Relaxed structures from a DFT study of an O vacancy holding one H in amorphous InGaZnO4

They can include metastable forms and reference structures, such as a clean host or a free molecule. Learned potentials proposed many of the starting structures, and made any amorphous part.

A periodic cell (Ga24HIn24O95Zn24, charge +1), relaxed in r2SCAN:
168
Lattice="12.9591 0 0 0 12.9591 0 0 0 12.9591" pbc="T T T"
O 7.577 0.509 0.14
O 10.438 0.609 0.22
Zn 1.244 10.152 0.249
O 3.306 5.745 0.338
In 5.327 6.136 0.392
Zn 11.345 9.822 0.494
In 10.227 2.639 0.593
Zn 8.798 8.299 0.756
In 12.071 6.926 0.923
O 0.456 0.951 1.089
O 7.672 6.801 1.143
Zn 11.863 12.712 1.094
O 2.852 9.633 1.176
O 9.52 4.468 1.306
O 12.694 10.968 1.308
In 2.421 4.253 1.549
O 10.528 8.334 1.465
O 6.693 2.629 1.589
In 4.367 11.063 1.6
O 3.506 12.951 1.582
O 6.153 9.618 1.73
O 8.945 11.447 1.711
Ga 7.123 0.88 1.898
O 3.976 2.977 1.986
Zn 1.66 12.688 2.052
O 0.874 7.015 2.22
O 0.54 3.963 2.408
O 5.688 5.392 2.358
Ga 7.343 10.912 2.396
O 6.142 12.363 2.414
O 10.929 2.491 2.605
In 2.383 8.31 2.666
Ga 3.667 1.364 2.799
Ga 5.565 3.48 2.762
Ga 7.413 6.142 2.831
O 11.492 6.058 2.912
O 8.514 0.962 3.118
In 12.869 2.003 3.066
O 11.782 12.618 3.138
O 4.277 7.604 3.173
In 10.236 4.338 3.292
Ga 0.397 5.589 3.274
Ga 12.668 10.971 3.258
O 1.511 11.266 3.323
Zn 9.891 12.521 3.255
O 1.937 1.315 3.465
O 2.736 5.167 3.548
Zn 10.816 7.938 3.542
O 4.256 10.737 3.802
O 8.305 4.929 3.859
Ga 4.419 5.889 3.902
H 9.371 8.66 3.889
In 5.599 9.073 3.901
O 12.112 9.372 3.919
O 5.092 1.486 4.003
O 6.946 7.365 4.117
O 7.271 10.342 4.111
Zn 5.195 12.397 4.415
O 5.371 4.204 4.504
O 2.047 8.893 4.648
Zn 8.997 9.974 4.857
Ga 2.512 10.838 4.894
In 7.978 1.158 5.037
O 12.948 1.718 5.148
O 0.478 5.482 5.096
O 9.658 11.762 5.096
Ga 1.772 1.157 5.417
O 10.854 3.977 5.351
Zn 7.204 4.549 5.375
O 3.111 12.659 5.362
O 11.139 7.122 5.512
In 2.324 4.724 5.683
O 6.636 12.717 5.71
O 3.982 6.197 5.758
In 12.951 8.938 5.788
O 2.768 2.704 5.872
Ga 11.787 5.432 5.93
Ga 7.18 7.691 5.928
O 0.646 10.952 5.887
In 4.87 2.555 5.974
O 7.065 2.739 6.066
O 5.639 8.688 6.086
Zn 11.441 2.228 6.211
In 3.127 8.103 6.323
O 9.523 1.358 6.479
O 8.617 8.757 6.458
O 3.339 10.208 6.636
O 6.972 6.004 6.684
Ga 9.885 12.441 6.776
Ga 10.225 7.863 6.929
O 1.196 7.87 7.097
O 11.354 9.283 7.215
O 1.392 0.377 7.25
Ga 0.134 11.92 7.31
In 3.367 12.202 7.449
O 4.724 1.041 7.492
Ga 5.25 5.942 7.52
Ga 6.32 12.821 7.491
O 11.506 12.798 7.543
O 4.769 4.135 7.598
Zn 8.128 2.36 7.715
O 12.154 5.484 7.717
O 2.023 5.024 7.762
O 8.746 11.697 8.019
O 12.413 2.458 8.121
O 4.219 7.425 8.075
In 5.227 9.476 8.067
O 9.609 6.76 8.221
O 5.306 11.509 8.17
Zn 8.518 9.803 8.291
Zn 8.05 5.678 8.627
In 0.823 6.565 8.63
O 7.135 0.968 8.686
Zn 1.339 1.708 8.665
Ga 3.287 4.156 8.74
O 8.378 3.802 8.87
Ga 12.165 4.084 8.873
O 0.053 11.08 9.028
O 7.006 8.969 9.061
Zn 11.812 9.562 9.084
Zn 11.588 0.957 9.198
O 6.185 6.064 9.253
O 2.918 2.489 9.368
O 2.687 12.295 9.403
In 4.873 1.547 9.584
Zn 8.541 12.933 9.602
O 9.863 1.397 9.814
O 12.283 7.729 9.786
O 9.897 9.291 9.799
O 4.118 9.456 9.895
O 10.798 4.403 10.099
Ga 9.396 3.137 10.236
O 0.43 4.659 10.163
In 10.323 7.043 10.175
In 4.02 7.41 10.203
Ga 1.075 12.008 10.245
O 3.836 5.15 10.252
O 0.309 0.794 10.4
O 1.976 7.065 10.409
Zn 5.864 4.62 10.485
Zn 7.03 7.66 10.465
O 5.926 2.769 10.803
O 8.45 6.393 10.77
In 3.829 11.233 10.88
O 4.979 12.953 10.853
Ga 9.051 10.147 11.182
O 8.18 11.815 11.168
Zn 0.493 7.723 11.39
Ga 12.018 4.813 11.616
In 2.159 5.12 11.563
O 1.808 11.248 11.729
O 5.438 7.608 11.831
O 8.8 3.224 11.971
Zn 6.376 12.45 11.962
In 0.613 1.934 12.215
O 10.756 6.185 12.195
O 7.957 9.022 12.156
O 10.297 10.896 12.309
O 11.888 3.132 12.351
O 6.556 4.829 12.371
Zn 6.828 2.802 12.509
O 0.357 5.875 12.502
O 2.046 3.31 12.594
In 8.638 5.371 12.621
O 5.155 10.953 12.556
Zn 6.053 9.262 12.716
O 12.872 8.71 12.835
Ga 9.133 12.314 12.927

A periodic cell (Ga24HIn24O95Zn24, charge +1), relaxed in HSE06:
168
Lattice="12.9591 0 0 0 12.9591 0 0 0 12.9591" pbc="T T T"
O 7.553 0.51 0.146
O 10.419 0.615 0.247
Zn 1.248 10.145 0.242
O 3.317 5.725 0.313
In 5.327 6.116 0.364
Zn 11.365 9.823 0.485
In 10.249 2.644 0.588
Zn 8.811 8.289 0.762
In 12.091 6.931 0.917
O 0.451 0.962 1.099
O 7.692 6.788 1.139
Zn 11.858 12.722 1.117
O 2.837 9.645 1.211
O 9.526 4.457 1.292
O 12.706 10.97 1.307
In 2.438 4.254 1.53
O 10.552 8.328 1.452
O 6.682 2.628 1.598
In 4.355 11.063 1.606
O 3.499 12.944 1.604
O 6.123 9.635 1.736
O 8.908 11.461 1.716
Ga 7.124 0.885 1.906
O 3.976 2.978 1.98
Zn 1.653 12.699 2.082
O 0.88 7.03 2.227
O 5.678 5.409 2.337
O 0.572 3.969 2.389
Ga 7.315 10.921 2.404
O 6.132 12.377 2.426
O 10.96 2.52 2.591
Ga 5.558 3.502 2.746
In 2.383 8.317 2.687
Ga 3.668 1.372 2.8
Ga 7.402 6.15 2.824
O 11.51 6.044 2.89
O 8.5 0.97 3.139
In 12.889 2.039 3.065
O 11.753 12.587 3.137
O 4.268 7.617 3.193
In 10.236 4.347 3.277
Ga 0.415 5.588 3.26
Ga 12.659 10.963 3.251
Zn 9.865 12.506 3.272
O 1.49 11.282 3.355
O 1.942 1.33 3.467
O 2.738 5.168 3.535
Zn 10.841 7.931 3.543
O 8.308 4.94 3.84
O 4.252 10.739 3.806
Ga 4.407 5.899 3.902
H 9.369 8.644 3.868
In 5.588 9.079 3.913
O 12.121 9.373 3.946
O 5.069 1.494 4.02
O 6.935 7.369 4.111
O 7.262 10.327 4.107
Zn 5.188 12.404 4.415
O 5.37 4.219 4.484
O 2.05 8.898 4.657
Zn 8.987 9.959 4.861
Ga 2.51 10.838 4.903
In 7.962 1.166 5.046
O 12.957 1.717 5.132
O 0.482 5.454 5.078
O 9.65 11.744 5.108
O 10.861 3.968 5.329
Ga 1.779 1.168 5.418
Zn 7.202 4.554 5.355
O 3.101 12.659 5.378
O 11.117 7.085 5.504
In 2.329 4.737 5.68
O 3.96 6.21 5.75
O 6.628 12.732 5.715
In 0.006 8.96 5.806
O 2.771 2.722 5.862
Ga 11.796 5.415 5.915
Ga 7.18 7.689 5.918
O 0.664 10.947 5.931
In 4.863 2.566 5.97
O 7.051 2.745 6.061
O 5.65 8.692 6.091
Zn 11.444 2.217 6.199
In 3.127 8.105 6.333
O 9.508 1.347 6.467
O 8.627 8.729 6.458
O 3.34 10.199 6.638
O 6.972 6.007 6.671
Ga 9.887 12.439 6.773
Ga 10.233 7.832 6.924
O 1.199 7.858 7.088
O 11.365 9.244 7.217
O 1.399 0.391 7.255
Ga 0.137 11.945 7.319
In 3.356 12.191 7.447
O 4.711 1.061 7.507
Ga 5.273 5.946 7.535
Ga 6.281 12.848 7.486
O 11.514 12.83 7.511
O 4.761 4.152 7.584
Zn 8.114 2.353 7.714
O 12.16 5.474 7.703
O 2.019 5.031 7.755
O 8.816 11.666 8.044
O 12.417 2.466 8.131
O 4.241 7.425 8.077
In 5.24 9.479 8.066
O 5.292 11.507 8.13
O 9.618 6.768 8.246
Zn 8.534 9.78 8.297
Zn 8.078 5.658 8.634
In 0.815 6.564 8.619
O 7.149 0.945 8.672
Zn 1.337 1.718 8.673
Ga 3.287 4.17 8.728
O 8.405 3.784 8.87
Ga 12.167 4.091 8.872
O 0.021 11.113 9.04
O 7.004 8.975 9.066
Zn 11.806 9.564 9.081
Zn 11.594 0.959 9.193
O 6.215 6.043 9.248
O 2.92 2.508 9.362
O 2.679 12.274 9.394
In 4.838 1.543 9.601
Zn 8.553 12.913 9.593
O 9.874 1.38 9.831
O 12.279 7.724 9.778
O 9.899 9.289 9.835
O 4.129 9.458 9.888
O 10.811 4.376 10.104
Ga 9.413 3.117 10.238
O 0.429 4.678 10.158
O 3.832 5.164 10.24
In 10.32 7.069 10.193
In 4.003 7.424 10.196
Ga 1.073 12.013 10.247
O 0.325 0.799 10.422
O 1.976 7.063 10.392
Zn 5.851 4.61 10.487
Zn 7.025 7.647 10.458
O 5.905 2.755 10.801
O 8.464 6.406 10.795
O 4.975 12.928 10.826
In 3.819 11.223 10.874
Ga 9.046 10.153 11.207
O 8.18 11.818 11.184
Zn 0.481 7.7 11.377
In 2.158 5.119 11.549
Ga 12.023 4.815 11.611
O 1.813 11.232 11.712
O 5.423 7.601 11.824
O 8.81 3.22 11.968
Zn 6.363 12.435 11.959
In 0.615 1.938 12.232
O 10.774 6.186 12.185
O 7.954 9.034 12.178
O 10.284 10.902 12.335
O 11.903 3.137 12.354
O 6.566 4.822 12.364
Zn 6.841 2.79 12.499
O 0.365 5.874 12.498
O 2.042 3.315 12.578
In 8.644 5.359 12.619
O 5.13 10.948 12.557
Zn 6.047 9.262 12.721
O 12.883 8.704 12.823
Ga 9.118 12.324 12.94

A periodic cell (Ga24HIn24O95Zn24, charge -1), relaxed in r2SCAN:
168
Lattice="12.9591 0 0 0 12.9591 0 0 0 12.9591" pbc="T T T"
O 7.557 0.505 0.145
O 10.442 0.626 0.215
O 3.379 5.738 0.25
Zn 1.271 10.146 0.202
Zn 11.378 9.817 0.369
In 5.44 6.212 0.454
In 10.273 2.652 0.561
Zn 8.785 8.238 0.756
In 12.099 6.907 0.901
O 0.468 0.924 1.097
O 2.862 9.639 1.148
Zn 11.856 12.71 1.095
O 9.657 4.494 1.24
O 7.624 6.772 1.163
O 12.704 10.963 1.24
O 10.569 8.351 1.327
In 2.562 4.277 1.522
O 6.669 2.604 1.557
In 4.389 11.024 1.613
O 3.483 12.884 1.636
O 6.12 9.591 1.695
O 8.946 11.456 1.672
Ga 7.099 0.862 1.912
O 3.981 2.881 2.047
Zn 1.629 12.606 2.089
O 0.918 7.004 2.158
O 0.659 3.93 2.349
O 5.406 5.362 2.302
Ga 7.368 10.835 2.329
O 6.18 12.298 2.432
O 10.968 2.481 2.591
Ga 5.589 3.579 2.666
In 2.344 8.357 2.656
O 11.597 5.963 2.85
Ga 3.66 1.296 2.861
In 12.919 2.045 3.043
O 8.489 0.984 3.115
Ga 8.223 6.675 3.068
O 11.725 12.518 3.12
Ga 0.494 5.561 3.229
O 4.194 7.664 3.219
Ga 12.561 10.849 3.18
Zn 9.851 12.522 3.212
In 10.243 4.335 3.273
O 1.424 11.135 3.306
Zn 10.545 7.78 3.413
O 1.908 1.224 3.486
O 2.733 5.191 3.54
O 8.293 4.883 3.752
O 11.849 9.318 3.849
O 4.256 10.667 3.822
Ga 4.474 5.926 3.854
In 5.615 8.994 3.935
O 7.429 10.083 3.967
O 5.039 1.29 4.106
O 6.752 7.175 4.136
O 5.35 4.118 4.474
Zn 5.135 12.312 4.452
O 1.91 8.837 4.646
Ga 2.398 10.765 4.912
In 8.064 1.084 5.083
O 12.918 1.716 5.137
O 0.505 5.455 5.066
Zn 7.172 4.57 5.242
O 9.442 12.166 5.182
O 10.877 4.038 5.339
Ga 1.727 1.109 5.43
O 3.018 12.569 5.36
O 11.245 7.213 5.488
In 2.353 4.687 5.633
Zn 8.118 10.778 5.566
O 3.977 6.187 5.732
H 8.871 6.947 5.73
In 12.789 8.859 5.718
O 6.738 12.46 5.725
In 4.868 2.528 5.929
O 2.746 2.652 5.863
Ga 11.813 5.5 5.894
Ga 7.358 7.61 5.884
O 0.552 10.88 5.875
O 7.065 2.676 6.004
O 5.798 8.667 6.12
Zn 11.455 2.338 6.202
In 3.025 8.06 6.315
O 9.569 1.53 6.605
O 8.499 9.148 6.565
O 3.305 10.146 6.586
O 6.894 5.907 6.694
Ga 10.017 7.935 6.755
Ga 9.906 12.634 6.912
O 1.109 7.876 7.093
O 1.354 0.317 7.244
O 11.256 9.28 7.188
Ga 0.117 11.838 7.327
O 4.746 0.968 7.422
Ga 5.192 5.924 7.448
In 3.37 12.131 7.42
Ga 6.343 12.771 7.509
O 4.745 4.095 7.571
Zn 8.061 2.47 7.695
O 2.013 5.001 7.716
O 12.131 5.478 7.696
O 11.521 12.742 7.685
O 4.176 7.411 8.031
O 8.663 11.799 8.011
O 12.429 2.441 8.124
In 5.296 9.388 8.06
O 5.307 11.438 8.115
O 9.518 6.897 8.207
Zn 8.565 9.835 8.413
Zn 7.99 5.737 8.525
Zn 1.336 1.66 8.643
In 0.818 6.543 8.609
O 7.096 1.018 8.661
Ga 3.263 4.123 8.705
Ga 12.171 4.079 8.845
O 8.299 3.866 8.904
Zn 11.817 9.487 9.014
O 0.106 10.987 9.028
O 7.011 9.094 9.238
Zn 11.6 0.993 9.273
O 2.924 2.44 9.314
O 6.125 6.12 9.256
O 2.699 12.271 9.369
In 4.896 1.55 9.526
Zn 8.493 0.054 9.635
O 9.85 1.439 9.817
O 12.284 7.691 9.772
O 9.929 9.321 9.839
O 4.105 9.415 9.851
O 10.795 4.404 10.057
O 0.439 4.65 10.128
In 10.308 7.03 10.137
Ga 9.367 3.185 10.225
O 3.826 5.101 10.203
In 4.061 7.357 10.175
Ga 1.091 11.975 10.223
O 0.328 0.763 10.409
O 2.002 7.043 10.368
Zn 5.867 4.637 10.479
Zn 7.048 7.66 10.491
O 5.03 12.913 10.75
O 5.91 2.768 10.783
O 8.45 6.401 10.801
In 3.863 11.2 10.827
Ga 9.056 10.173 11.201
O 8.18 11.848 11.161
Zn 0.518 7.69 11.353
Ga 12.031 4.812 11.583
In 2.187 5.109 11.551
O 1.854 11.255 11.707
O 5.448 7.622 11.822
O 8.796 3.223 11.967
Zn 6.364 12.461 11.958
O 10.791 6.179 12.143
In 0.663 1.921 12.234
O 7.972 9.081 12.197
O 11.925 3.107 12.285
O 10.329 10.969 12.265
O 6.548 4.824 12.355
Zn 6.821 2.813 12.492
O 0.384 5.853 12.472
O 5.15 10.972 12.537
O 2.112 3.283 12.569
In 8.616 5.383 12.658
Zn 6.056 9.28 12.676
O 12.926 8.704 12.786
Ga 9.13 12.343 12.912

A periodic cell (Ga24HIn24O95Zn24, charge -1), relaxed in HSE06:
168
Lattice="12.9591 0 0 0 12.9591 0 0 0 12.9591" pbc="T T T"
O 7.535 0.503 0.147
O 10.42 0.634 0.246
O 3.392 5.715 0.234
Zn 1.278 10.139 0.198
In 5.448 6.192 0.437
Zn 11.4 9.822 0.356
In 10.289 2.66 0.559
Zn 8.793 8.227 0.761
In 12.119 6.915 0.892
O 0.459 0.937 1.106
Zn 11.85 12.72 1.119
O 9.646 4.481 1.231
O 7.628 6.759 1.156
O 2.845 9.645 1.185
O 12.717 10.968 1.241
O 10.591 8.346 1.298
In 2.576 4.277 1.511
O 6.657 2.604 1.562
In 4.373 11.022 1.62
O 6.094 9.607 1.702
O 8.906 11.463 1.675
O 3.474 12.877 1.653
Ga 7.101 0.869 1.915
O 3.978 2.881 2.04
Zn 1.619 12.62 2.114
O 0.928 7.013 2.16
O 0.687 3.941 2.336
O 5.39 5.369 2.291
Ga 7.334 10.847 2.334
O 6.165 12.317 2.435
O 10.997 2.517 2.579
Ga 5.578 3.588 2.656
In 2.348 8.353 2.677
O 11.612 5.959 2.825
Ga 3.658 1.3 2.859
In 12.937 2.083 3.045
O 8.474 0.985 3.133
Ga 8.227 6.685 3.07
O 11.69 12.485 3.118
Ga 0.504 5.564 3.217
O 4.189 7.671 3.243
Ga 12.555 10.842 3.176
Zn 9.82 12.497 3.221
In 10.249 4.353 3.259
O 1.403 11.155 3.335
Zn 10.551 7.793 3.398
O 1.91 1.242 3.486
O 2.74 5.187 3.537
O 8.312 4.897 3.754
O 4.253 10.671 3.826
Ga 4.466 5.929 3.852
O 11.857 9.316 3.862
In 5.603 9 3.952
O 7.394 10.107 3.974
O 5.013 1.295 4.119
O 6.758 7.195 4.134
Zn 5.146 12.314 4.441
O 5.353 4.122 4.462
O 1.908 8.839 4.652
Ga 2.387 10.766 4.921
O 0.514 5.435 5.049
In 8.061 1.079 5.093
O 12.927 1.719 5.123
Zn 7.174 4.566 5.228
O 9.43 12.157 5.192
O 10.893 4.042 5.321
Ga 1.733 1.119 5.431
O 3 12.571 5.374
O 11.262 7.205 5.502
In 2.359 4.699 5.632
Zn 8.121 10.763 5.571
O 3.966 6.2 5.731
H 8.883 6.932 5.721
In 12.784 8.863 5.731
O 6.736 12.479 5.732
In 4.865 2.535 5.924
O 2.751 2.669 5.853
Ga 11.83 5.495 5.886
Ga 7.363 7.614 5.877
O 0.555 10.865 5.908
O 7.058 2.669 6
O 5.81 8.675 6.128
Zn 11.459 2.34 6.19
In 3.019 8.067 6.325
O 9.564 1.52 6.593
O 8.51 9.129 6.563
O 3.293 10.142 6.582
O 6.896 5.913 6.68
Ga 10.026 7.913 6.758
Ga 9.91 12.63 6.91
O 1.11 7.864 7.086
O 1.355 0.325 7.25
O 11.256 9.262 7.197
Ga 0.121 11.85 7.335
O 4.731 0.984 7.435
Ga 5.201 5.934 7.443
In 3.359 12.121 7.416
Ga 6.304 12.792 7.499
O 4.739 4.112 7.555
Zn 8.052 2.452 7.696
O 2.017 5.009 7.711
O 12.148 5.464 7.687
O 11.53 12.762 7.661
O 4.191 7.418 8.031
O 8.713 11.774 8.024
O 12.436 2.447 8.133
In 5.314 9.388 8.065
O 5.293 11.432 8.074
O 9.522 6.896 8.223
Zn 8.583 9.815 8.416
Zn 8.002 5.715 8.497
In 0.815 6.541 8.6
O 7.101 0.993 8.651
Zn 1.339 1.664 8.65
Ga 3.269 4.134 8.694
Ga 12.178 4.082 8.848
O 8.324 3.851 8.896
Zn 11.811 9.489 9.02
O 0.082 11.012 9.041
O 6.147 6.106 9.245
O 7.016 9.089 9.236
Zn 11.606 0.993 9.267
O 2.932 2.454 9.305
O 2.694 12.251 9.359
In 4.873 1.539 9.54
Zn 8.503 0.033 9.624
O 9.855 1.427 9.822
O 12.276 7.681 9.761
O 9.927 9.317 9.872
O 4.124 9.416 9.851
O 10.809 4.378 10.061
O 0.442 4.66 10.128
In 10.302 7.043 10.149
Ga 9.38 3.172 10.223
O 3.822 5.114 10.193
In 4.047 7.367 10.168
Ga 1.093 11.98 10.226
O 0.341 0.766 10.43
O 2.002 7.041 10.353
Zn 5.855 4.631 10.476
Zn 7.037 7.64 10.48
O 5.024 12.892 10.732
O 5.894 2.758 10.775
O 8.464 6.422 10.838
In 3.854 11.191 10.824
Ga 9.051 10.175 11.226
O 8.18 11.848 11.173
Zn 0.502 7.665 11.339
In 2.191 5.107 11.544
Ga 12.04 4.812 11.58
O 1.861 11.241 11.692
O 5.433 7.61 11.818
O 8.806 3.22 11.961
Zn 6.353 12.439 11.956
O 10.814 6.177 12.131
O 7.966 9.098 12.225
In 0.662 1.927 12.25
O 11.937 3.112 12.293
O 6.555 4.815 12.346
O 10.317 10.976 12.286
Zn 6.831 2.804 12.481
O 0.396 5.853 12.468
O 5.124 10.964 12.538
O 2.106 3.286 12.558
In 8.616 5.373 12.659
Zn 6.046 9.274 12.683
O 12.94 8.702 12.769
Ga 9.117 12.351 12.922

A periodic cell (Ga24HIn24O95Zn24, charge +1), relaxed in r2SCAN:
168
Lattice="12.9591 0 0 0 12.9591 0 0 0 12.9591" pbc="T T T"
O 7.59 0.641 0.022
O 10.532 0.631 0.075
Zn 1.204 10.134 0.241
O 3.337 5.639 0.342
In 5.351 6.08 0.357
In 10.276 2.65 0.53
Zn 11.31 9.693 0.583
In 12.087 6.811 0.893
Zn 8.67 8.409 1.028
O 0.463 0.889 1.07
O 7.667 6.747 1.116
Zn 11.853 12.658 1.051
O 2.833 9.637 1.152
O 9.573 4.468 1.274
O 12.636 10.905 1.33
In 2.474 4.092 1.504
O 6.71 2.574 1.568
O 10.576 8.162 1.565
In 4.39 11.055 1.566
O 3.517 12.922 1.609
O 6.029 9.584 1.723
O 8.851 11.872 1.724
Ga 7.229 0.81 1.866
O 4.007 2.872 2.094
Zn 1.675 12.655 2.056
O 0.577 3.871 2.335
O 0.833 7.032 2.261
H 8.572 9.431 2.29
Ga 7.477 10.737 2.306
O 6.22 12.282 2.296
O 5.666 5.377 2.359
O 10.937 2.429 2.555
In 2.357 8.329 2.642
Ga 5.628 3.461 2.715
Ga 7.405 6.122 2.814
Ga 3.714 1.25 2.917
O 11.573 5.891 2.897
In 12.873 1.94 3.05
O 11.787 12.642 3.125
O 8.491 1.159 3.187
Ga 0.513 5.49 3.237
O 4.216 7.542 3.19
Zn 9.905 12.748 3.231
In 10.211 4.262 3.269
Ga 12.622 10.972 3.267
O 1.47 11.225 3.312
O 1.935 1.268 3.48
O 2.66 5.095 3.523
Zn 11.104 7.777 3.469
O 8.269 4.882 3.83
In 5.541 9.025 3.831
O 4.226 10.725 3.795
Ga 4.347 5.805 3.869
O 7.082 7.467 4.027
O 11.969 9.426 4
O 5.125 1.27 4.121
O 7.058 10.482 4.096
Zn 5.514 12.201 4.285
O 5.351 4.127 4.471
O 2.006 8.904 4.629
Ga 2.53 10.853 4.864
In 8.05 1.132 5.132
O 0.454 5.472 5.076
O 12.919 1.72 5.15
O 9.523 12.11 5.155
O 10.82 3.989 5.332
Ga 1.728 1.125 5.436
Zn 7.182 4.496 5.358
O 10.947 7.113 5.388
O 3.005 12.637 5.401
Zn 8.225 10.738 5.528
In 2.279 4.684 5.702
O 3.944 6.148 5.718
In 0.014 9.005 5.805
O 6.812 12.535 5.814
In 4.845 2.496 5.948
O 2.744 2.673 5.878
Ga 11.735 5.475 5.859
Ga 7.19 7.716 5.859
O 0.616 10.998 5.892
O 5.627 8.675 6.027
O 7.034 2.698 6.093
Zn 11.451 2.304 6.229
In 3.114 8.075 6.269
O 8.551 8.914 6.373
O 9.557 1.496 6.621
O 6.959 6.022 6.607
O 3.331 10.17 6.629
Ga 10.153 7.97 6.823
Ga 9.937 12.602 6.885
O 1.186 7.85 7.06
O 11.368 9.273 7.212
O 1.369 0.389 7.299
Ga 0.148 11.919 7.357
In 3.35 12.174 7.438
O 4.73 1.01 7.495
Ga 5.253 5.928 7.478
Ga 6.291 12.811 7.542
O 4.763 4.123 7.56
O 12.118 5.541 7.65
O 11.539 12.8 7.666
Zn 8.066 2.402 7.77
O 2.003 5.004 7.767
O 4.204 7.4 8.023
In 5.201 9.439 8.034
O 8.767 11.67 7.987
O 12.418 2.485 8.119
O 9.544 6.889 8.149
O 5.29 11.469 8.171
Zn 8.538 9.789 8.413
Zn 8.041 5.742 8.596
In 0.825 6.572 8.617
O 7.143 0.948 8.711
Zn 1.329 1.734 8.671
Ga 3.301 4.154 8.722
Ga 12.163 4.134 8.801
O 8.32 3.862 8.893
O 6.989 8.939 9.042
O 0.093 11.024 9.04
Zn 11.818 9.541 9.09
O 6.167 6.067 9.216
Zn 11.605 1.018 9.27
O 2.917 2.494 9.362
O 2.702 12.268 9.403
In 4.838 1.538 9.604
Zn 8.546 12.928 9.621
O 9.846 1.424 9.801
O 12.291 7.714 9.777
O 9.915 9.305 9.854
O 4.115 9.414 9.874
O 10.793 4.442 10.023
O 0.428 4.695 10.101
In 10.329 7.026 10.118
Ga 9.396 3.177 10.204
O 3.853 5.13 10.236
In 4.043 7.368 10.165
Ga 1.093 11.985 10.248
O 0.323 0.772 10.398
Zn 5.922 4.601 10.446
O 1.992 7.05 10.4
Zn 7.048 7.676 10.498
O 8.461 6.383 10.719
O 5.937 2.753 10.779
O 4.996 12.92 10.83
In 3.848 11.194 10.861
O 8.229 11.793 11.176
Ga 9.065 10.096 11.286
Zn 0.512 7.706 11.385
Ga 12.039 4.809 11.545
In 2.184 5.088 11.548
O 1.817 11.232 11.738
O 5.433 7.571 11.815
O 8.844 3.257 11.944
Zn 6.386 12.452 11.969
O 10.784 6.159 12.14
In 0.62 1.888 12.216
O 7.957 8.947 12.191
O 11.921 3.123 12.263
O 6.593 4.791 12.341
Zn 6.888 2.733 12.476
O 2.091 3.239 12.529
O 0.392 5.825 12.479
O 10.255 10.835 12.463
O 5.191 10.931 12.513
In 8.662 5.398 12.606
Zn 6.042 9.218 12.714
O 12.855 8.664 12.833
Ga 9.156 12.399 12.873
